Relaxed structures from a DFT study of EtOH adsorbed on bare Mo(110)

They can include metastable forms and reference structures, such as a clean host or a free molecule. Learned potentials proposed many of the starting structures, and made any amorphous part.

A slab (C2H6Mo64O), relaxed in r2SCAN+rVV10 with the first 32 atoms held:
73
Lattice="10.8912 0 0 -3.6304 10.2683 0 0 0 28" pbc="T T F"
Mo 0.908 1.284 5
Mo 3.63 1.284 5
Mo 6.353 1.284 5
Mo 9.076 1.284 5
Mo 0 3.851 5
Mo 2.723 3.851 5
Mo 5.446 3.851 5
Mo 8.168 3.851 5
Mo -0.908 6.418 5
Mo 1.815 6.418 5
Mo 4.538 6.418 5
Mo 7.261 6.418 5
Mo -1.815 8.985 5
Mo 0.908 8.985 5
Mo 3.63 8.985 5
Mo 6.353 8.985 5
Mo 0 0 7.223
Mo 2.723 0 7.223
Mo 5.446 0 7.223
Mo 8.168 0 7.223
Mo -0.908 2.567 7.223
Mo 1.815 2.567 7.223
Mo 4.538 2.567 7.223
Mo 7.261 2.567 7.223
Mo -1.815 5.134 7.223
Mo 0.908 5.134 7.223
Mo 3.63 5.134 7.223
Mo 6.353 5.134 7.223
Mo -2.723 7.701 7.223
Mo 0 7.701 7.223
Mo 2.723 7.701 7.223
Mo 5.446 7.701 7.223
Mo 6.358 1.28 9.442
Mo 3.625 8.988 9.442
Mo 0.908 1.285 9.457
Mo 3.628 1.279 9.451
Mo 9.077 1.285 9.453
Mo 0 3.851 9.456
Mo 2.716 3.852 9.457
Mo 5.445 3.858 9.46
Mo 8.161 3.857 9.455
Mo -0.907 6.416 9.454
Mo 1.821 6.41 9.454
Mo 4.539 6.41 9.46
Mo 7.269 6.417 9.452
Mo -1.817 8.981 9.456
Mo 0.906 8.983 9.451
Mo 6.353 8.986 9.454
Mo 4.524 2.511 11.536
Mo 5.457 7.743 11.541
Mo 0.011 0.006 11.591
Mo 8.156 0.016 11.588
Mo 1.813 2.565 11.599
Mo 7.25 2.553 11.592
Mo 9.98 2.571 11.587
Mo 0.929 5.13 11.59
Mo 6.364 5.098 11.637
Mo 9.053 5.137 11.59
Mo 3.619 5.177 11.643
Mo -2.715 7.703 11.592
Mo 0.004 7.696 11.587
Mo 2.725 7.713 11.584
Mo -0.92 10.264 11.59
Mo 1.825 10.252 11.593
O 5.026 5.081 13.577
H 5.106 4.16 13.883
H 5.075 6.994 14.279
C 4.999 6.001 14.729
H 2.86 6.027 14.872
H 5.901 5.803 15.31
C 3.726 5.827 15.508
H 3.637 4.817 15.911
H 3.713 6.53 16.343

A slab (C2H6Mo64O), relaxed in r2SCAN+rVV10 with the first 32 atoms held:
73
Lattice="10.8912 0 0 -3.6304 10.2683 0 0 0 28" pbc="T T F"
Mo 0.908 1.284 5
Mo 3.63 1.284 5
Mo 6.353 1.284 5
Mo 9.076 1.284 5
Mo 0 3.851 5
Mo 2.723 3.851 5
Mo 5.446 3.851 5
Mo 8.168 3.851 5
Mo -0.908 6.418 5
Mo 1.815 6.418 5
Mo 4.538 6.418 5
Mo 7.261 6.418 5
Mo -1.815 8.985 5
Mo 0.908 8.985 5
Mo 3.63 8.985 5
Mo 6.353 8.985 5
Mo 0 0 7.223
Mo 2.723 0 7.223
Mo 5.446 0 7.223
Mo 8.168 0 7.223
Mo -0.908 2.567 7.223
Mo 1.815 2.567 7.223
Mo 4.538 2.567 7.223
Mo 7.261 2.567 7.223
Mo -1.815 5.134 7.223
Mo 0.908 5.134 7.223
Mo 3.63 5.134 7.223
Mo 6.353 5.134 7.223
Mo -2.723 7.701 7.223
Mo 0 7.701 7.223
Mo 2.723 7.701 7.223
Mo 5.446 7.701 7.223
Mo 0.908 1.284 9.45
Mo 2.724 3.849 9.45
Mo -0.907 6.416 9.45
Mo 4.537 6.419 9.449
Mo 6.351 8.985 9.45
Mo 3.63 1.281 9.456
Mo 6.354 1.285 9.454
Mo 9.076 1.283 9.456
Mo -0.014 3.86 9.459
Mo 5.444 3.851 9.455
Mo 8.17 3.852 9.453
Mo 1.818 6.417 9.454
Mo 7.276 6.408 9.459
Mo -1.816 8.986 9.455
Mo 0.906 8.981 9.455
Mo 3.63 8.986 9.455
Mo -0.001 0.001 11.585
Mo 2.723 0.005 11.59
Mo 5.446 0.001 11.594
Mo 1.815 2.569 11.586
Mo 4.534 2.565 11.594
Mo 7.245 2.55 11.58
Mo 9.982 2.553 11.572
Mo 0.919 5.141 11.566
Mo 3.631 5.134 11.588
Mo 6.338 5.124 11.565
Mo -2.722 7.711 11.57
Mo 0.016 7.719 11.576
Mo 2.728 7.703 11.592
Mo 5.444 7.699 11.585
Mo 4.536 10.264 11.593
Mo -1.808 5.137 11.7
O 9.069 5.034 13.927
H 8.305 4.527 14.232
H -2.612 7.627 14.378
H -0.458 6.394 14.537
C -1.369 5.96 14.952
C -2.405 7.009 15.259
H 7.547 6.563 15.592
H -1.107 5.367 15.832
H -2.038 7.669 16.048

A slab (C2H6Mo64O), relaxed in r2SCAN+rVV10 with the first 32 atoms held:
73
Lattice="10.8912 0 0 -3.6304 10.2683 0 0 0 28" pbc="T T F"
Mo 0.908 1.284 5
Mo 3.63 1.284 5
Mo 6.353 1.284 5
Mo 9.076 1.284 5
Mo 0 3.851 5
Mo 2.723 3.851 5
Mo 5.446 3.851 5
Mo 8.168 3.851 5
Mo -0.908 6.418 5
Mo 1.815 6.418 5
Mo 4.538 6.418 5
Mo 7.261 6.418 5
Mo -1.815 8.985 5
Mo 0.908 8.985 5
Mo 3.63 8.985 5
Mo 6.353 8.985 5
Mo 0 0 7.223
Mo 2.723 0 7.223
Mo 5.446 0 7.223
Mo 8.168 0 7.223
Mo -0.908 2.567 7.223
Mo 1.815 2.567 7.223
Mo 4.538 2.567 7.223
Mo 7.261 2.567 7.223
Mo -1.815 5.134 7.223
Mo 0.908 5.134 7.223
Mo 3.63 5.134 7.223
Mo 6.353 5.134 7.223
Mo -2.723 7.701 7.223
Mo 0 7.701 7.223
Mo 2.723 7.701 7.223
Mo 5.446 7.701 7.223
Mo 3.629 1.283 9.45
Mo 5.447 3.85 9.449
Mo 7.262 6.416 9.45
Mo 3.63 8.985 9.45
Mo 0.907 1.283 9.454
Mo 6.351 1.285 9.454
Mo 9.073 1.28 9.457
Mo 2.722 3.848 9.454
Mo 0 3.851 9.454
Mo 8.168 3.85 9.456
Mo -0.908 6.418 9.457
Mo 1.816 6.421 9.454
Mo 4.524 6.427 9.457
Mo -1.815 8.985 9.45
Mo 0.921 8.975 9.46
Mo 6.356 8.985 9.452
Mo 0.006 0 11.589
Mo 2.722 0 11.586
Mo 5.446 0.01 11.568
Mo 8.181 0.013 11.579
Mo -0.905 2.569 11.592
Mo 1.815 2.564 11.593
Mo 4.537 2.569 11.588
Mo 7.259 2.576 11.588
Mo 0.898 5.115 11.582
Mo 3.627 5.114 11.563
Mo 6.352 5.134 11.589
Mo 9.072 5.132 11.593
Mo -2.723 7.7 11.588
Mo -0.013 7.693 11.574
Mo 5.456 7.703 11.564
Mo 2.725 7.711 11.696
O 2.69 7.588 13.949
H 2.39 6.677 14.083
H 3.848 9.968 14.284
H 4.721 7.61 14.405
C 3.773 7.902 14.875
C 3.736 9.369 15.195
H 2.793 9.648 15.667
H 3.624 7.29 15.768
H 4.561 9.622 15.863

A slab (C2H6Mo64O), relaxed in r2SCAN+rVV10 with the first 32 atoms held:
73
Lattice="10.8912 0 0 -3.6304 10.2683 0 0 0 28" pbc="T T F"
Mo 0.908 1.284 5
Mo 3.63 1.284 5
Mo 6.353 1.284 5
Mo 9.076 1.284 5
Mo 0 3.851 5
Mo 2.723 3.851 5
Mo 5.446 3.851 5
Mo 8.168 3.851 5
Mo -0.908 6.418 5
Mo 1.815 6.418 5
Mo 4.538 6.418 5
Mo 7.261 6.418 5
Mo -1.815 8.985 5
Mo 0.908 8.985 5
Mo 3.63 8.985 5
Mo 6.353 8.985 5
Mo 0 0 7.223
Mo 2.723 0 7.223
Mo 5.446 0 7.223
Mo 8.168 0 7.223
Mo -0.908 2.567 7.223
Mo 1.815 2.567 7.223
Mo 4.538 2.567 7.223
Mo 7.261 2.567 7.223
Mo -1.815 5.134 7.223
Mo 0.908 5.134 7.223
Mo 3.63 5.134 7.223
Mo 6.353 5.134 7.223
Mo -2.723 7.701 7.223
Mo 0 7.701 7.223
Mo 2.723 7.701 7.223
Mo 5.446 7.701 7.223
Mo 8.169 3.849 9.45
Mo -0.908 6.419 9.45
Mo 4.539 6.417 9.449
Mo 0.909 1.285 9.454
Mo 3.631 1.283 9.456
Mo 6.354 1.284 9.45
Mo 9.076 1.282 9.455
Mo -0.002 3.85 9.453
Mo 2.725 3.852 9.453
Mo 5.432 3.86 9.459
Mo 1.83 6.408 9.458
Mo 7.263 6.417 9.455
Mo -1.815 8.985 9.456
Mo 0.906 8.985 9.45
Mo 3.63 8.987 9.452
Mo 6.351 8.981 9.456
Mo 0 0.002 11.593
Mo 5.445 -0.001 11.587
Mo 8.168 0.004 11.589
Mo 1.8 2.551 11.581
Mo 4.535 2.553 11.573
Mo 7.261 2.568 11.585
Mo 9.981 2.566 11.593
Mo -1.814 5.134 11.588
Mo 0.891 5.124 11.564
Mo 6.361 5.142 11.569
Mo -2.716 7.702 11.591
Mo 0.001 7.699 11.59
Mo 2.723 7.712 11.565
Mo 5.458 7.717 11.578
Mo -0.909 10.264 11.593
Mo 3.638 5.136 11.696
O 3.578 5.062 13.931
H 2.817 4.504 14.15
H 4.591 6.675 14.614
H 2.83 6.884 14.601
C 3.642 6.19 14.846
C 3.574 5.712 16.273
H 4.388 5.021 16.492
H 2.623 5.215 16.478
H 3.652 6.566 16.948

A slab (C2H6Mo64O), relaxed in r2SCAN+rVV10 with the first 32 atoms held:
73
Lattice="10.8912 0 0 -3.6304 10.2683 0 0 0 28" pbc="T T F"
Mo 0.908 1.284 5
Mo 3.63 1.284 5
Mo 6.353 1.284 5
Mo 9.076 1.284 5
Mo 0 3.851 5
Mo 2.723 3.851 5
Mo 5.446 3.851 5
Mo 8.168 3.851 5
Mo -0.908 6.418 5
Mo 1.815 6.418 5
Mo 4.538 6.418 5
Mo 7.261 6.418 5
Mo -1.815 8.985 5
Mo 0.908 8.985 5
Mo 3.63 8.985 5
Mo 6.353 8.985 5
Mo 0 0 7.223
Mo 2.723 0 7.223
Mo 5.446 0 7.223
Mo 8.168 0 7.223
Mo -0.908 2.567 7.223
Mo 1.815 2.567 7.223
Mo 4.538 2.567 7.223
Mo 7.261 2.567 7.223
Mo -1.815 5.134 7.223
Mo 0.908 5.134 7.223
Mo 3.63 5.134 7.223
Mo 6.353 5.134 7.223
Mo -2.723 7.701 7.223
Mo 0 7.701 7.223
Mo 2.723 7.701 7.223
Mo 5.446 7.701 7.223
Mo 6.352 1.285 9.449
Mo -0.905 6.417 9.449
Mo 0.909 8.983 9.449
Mo 0.905 1.283 9.456
Mo 3.632 1.284 9.455
Mo 9.088 1.275 9.461
Mo 2.719 3.846 9.456
Mo -0.002 3.852 9.454
Mo 5.444 3.851 9.456
Mo 8.166 3.852 9.45
Mo 1.817 6.416 9.456
Mo 4.539 6.419 9.454
Mo 7.262 6.416 9.455
Mo -1.826 8.993 9.459
Mo 3.629 8.985 9.456
Mo 6.355 8.986 9.455
Mo 5.445 0 11.588
Mo -0.913 2.585 11.57
Mo 1.826 2.586 11.577
Mo 4.542 2.57 11.589
Mo 7.261 2.568 11.587
Mo -1.814 5.132 11.589
Mo 0.908 5.138 11.589
Mo 3.633 5.137 11.594
Mo 6.351 5.133 11.594
Mo -0.003 7.699 11.587
Mo 2.721 7.699 11.59
Mo 5.434 7.682 11.58
Mo 8.166 7.68 11.566
Mo -0.887 10.267 11.565
Mo 4.523 10.263 11.568
Mo 0.002 0.006 11.695
H -2.688 10.017 13.63
H 10.122 0.436 13.708
H 6.629 8.453 14.31
C -3.561 10.25 14.325
H 0.854 1.917 14.815
O 6.907 9.098 14.979
C 0.535 1.008 15.325
H 1.369 0.612 15.905
H -0.28 1.253 16.009

A slab (C2H6Mo64O), relaxed in rev-vdW-DF2 with the first 32 atoms held:
73
Lattice="10.9054 0 0 -3.6351 10.2817 0 0 0 28.0364" pbc="T T F"
Mo 0.909 1.286 5.007
Mo 3.635 1.286 5.007
Mo 6.361 1.286 5.007
Mo 9.088 1.286 5.007
Mo 0 3.856 5.007
Mo 2.727 3.856 5.007
Mo 5.453 3.856 5.007
Mo 8.179 3.856 5.007
Mo -0.909 6.426 5.007
Mo 1.817 6.426 5.007
Mo 4.544 6.426 5.007
Mo 7.27 6.426 5.007
Mo -1.817 8.997 5.007
Mo 0.909 8.997 5.007
Mo 3.635 8.997 5.007
Mo 6.361 8.997 5.007
Mo 0 0 7.232
Mo 2.727 0 7.232
Mo 5.453 0 7.232
Mo 8.179 0 7.232
Mo -0.909 2.57 7.232
Mo 1.817 2.57 7.232
Mo 4.544 2.57 7.232
Mo 7.27 2.57 7.232
Mo -1.817 5.141 7.232
Mo 0.909 5.141 7.232
Mo 3.635 5.141 7.232
Mo 6.361 5.141 7.232
Mo -2.727 7.711 7.232
Mo 0 7.711 7.232
Mo 2.727 7.711 7.232
Mo 5.453 7.711 7.232
Mo 0.911 1.288 9.467
Mo 3.632 1.279 9.459
Mo 6.366 1.282 9.454
Mo 9.089 1.286 9.463
Mo 0 3.856 9.467
Mo 2.721 3.856 9.469
Mo 5.452 3.863 9.471
Mo 8.172 3.862 9.466
Mo -0.908 6.424 9.465
Mo 1.824 6.418 9.465
Mo 4.545 6.417 9.471
Mo 7.279 6.426 9.462
Mo -1.82 8.992 9.466
Mo 0.907 8.995 9.461
Mo 3.63 9 9.453
Mo 6.362 8.999 9.463
Mo 4.527 2.514 11.55
Mo 0.01 0.006 11.603
Mo 8.167 0.015 11.602
Mo 1.817 2.568 11.612
Mo 7.261 2.555 11.607
Mo 9.992 2.574 11.599
Mo 0.928 5.136 11.604
Mo 6.375 5.106 11.644
Mo 9.067 5.144 11.604
Mo -2.72 7.714 11.604
Mo 0.004 7.705 11.6
Mo 2.73 7.722 11.598
Mo 5.466 7.753 11.556
Mo -0.919 10.276 11.602
Mo 1.827 10.264 11.607
Mo 3.62 5.184 11.653
O 5.037 5.064 13.589
H 5.118 4.12 13.87
H 5.106 6.972 14.323
C 5.022 5.966 14.764
H 2.873 6.009 14.92
H 5.933 5.751 15.342
C 3.748 5.793 15.552
H 3.653 4.771 15.949
H 3.746 6.492 16.401

A slab (C2H6Mo64O), relaxed in vdW-DF2 with the first 32 atoms held:
73
Lattice="11.1831 0 0 -3.7277 10.5435 0 0 0 28.7504" pbc="T T F"
Mo 0.932 1.318 5.134
Mo 3.727 1.318 5.134
Mo 6.523 1.318 5.134
Mo 9.319 1.318 5.134
Mo 0 3.954 5.134
Mo 2.796 3.954 5.134
Mo 5.592 3.954 5.134
Mo 8.387 3.954 5.134
Mo -0.932 6.59 5.134
Mo 1.864 6.59 5.134
Mo 4.66 6.59 5.134
Mo 7.456 6.59 5.134
Mo -1.864 9.226 5.134
Mo 0.932 9.226 5.134
Mo 3.727 9.226 5.134
Mo 6.523 9.226 5.134
Mo 0 0 7.417
Mo 2.796 0 7.417
Mo 5.592 0 7.417
Mo 8.387 0 7.417
Mo -0.932 2.636 7.417
Mo 1.864 2.636 7.417
Mo 4.66 2.636 7.417
Mo 7.456 2.636 7.417
Mo -1.864 5.272 7.417
Mo 0.932 5.272 7.417
Mo 3.727 5.272 7.417
Mo 6.523 5.272 7.417
Mo -2.796 7.907 7.417
Mo 0 7.907 7.417
Mo 2.796 7.907 7.417
Mo 5.592 7.907 7.417
Mo 0.934 1.32 9.712
Mo 3.726 1.313 9.704
Mo 6.529 1.314 9.698
Mo 9.32 1.319 9.707
Mo -0.001 3.954 9.711
Mo 2.791 3.956 9.714
Mo 5.591 3.963 9.718
Mo 8.379 3.961 9.71
Mo -0.931 6.588 9.71
Mo 1.871 6.582 9.709
Mo 4.661 6.58 9.718
Mo 7.463 6.588 9.709
Mo -1.867 9.221 9.711
Mo 0.93 9.225 9.706
Mo 3.721 9.229 9.697
Mo 6.523 9.228 9.708
Mo 4.641 2.574 11.847
Mo 0.012 0.008 11.902
Mo 8.375 0.015 11.9
Mo 1.863 2.63 11.908
Mo 7.449 2.619 11.903
Mo 10.245 2.64 11.896
Mo 6.549 5.234 11.943
Mo 0.951 5.266 11.902
Mo 3.699 5.317 11.949
Mo 9.298 5.276 11.902
Mo -2.79 7.913 11.902
Mo 0.005 7.902 11.897
Mo 2.798 7.919 11.896
Mo 5.608 7.956 11.851
Mo -0.945 10.536 11.901
Mo 1.873 10.527 11.903
O 5.154 5.181 14.013
H 5.225 4.247 14.302
H 5.224 7.082 14.802
C 5.141 6.081 15.223
H 2.986 6.124 15.409
H 6.041 5.851 15.793
C 3.86 5.893 16.021
H 3.769 4.869 16.392
H 3.87 6.568 16.881
